Relaxed crystal structures

NiMnO(AsO4) (C2/c), relaxed in r2SCAN+U:
{"group": "C2/c", "cell": {"a": 7.579, "b": 8.033, "c": 7.07, "beta": 120.63}, "sites": [["Ni", "4c", 0.25, 0.25, 0], ["Mn", "4a", 0, 0, 0], ["As", "4e", 0, 0.3886, 0.25], ["O", "4e", 0, 0.899, 0.25], ["O", "8f", 0.019, 0.2674, 0.0689], ["O", "8f", 0.202, 0.5209, 0.3594]]}
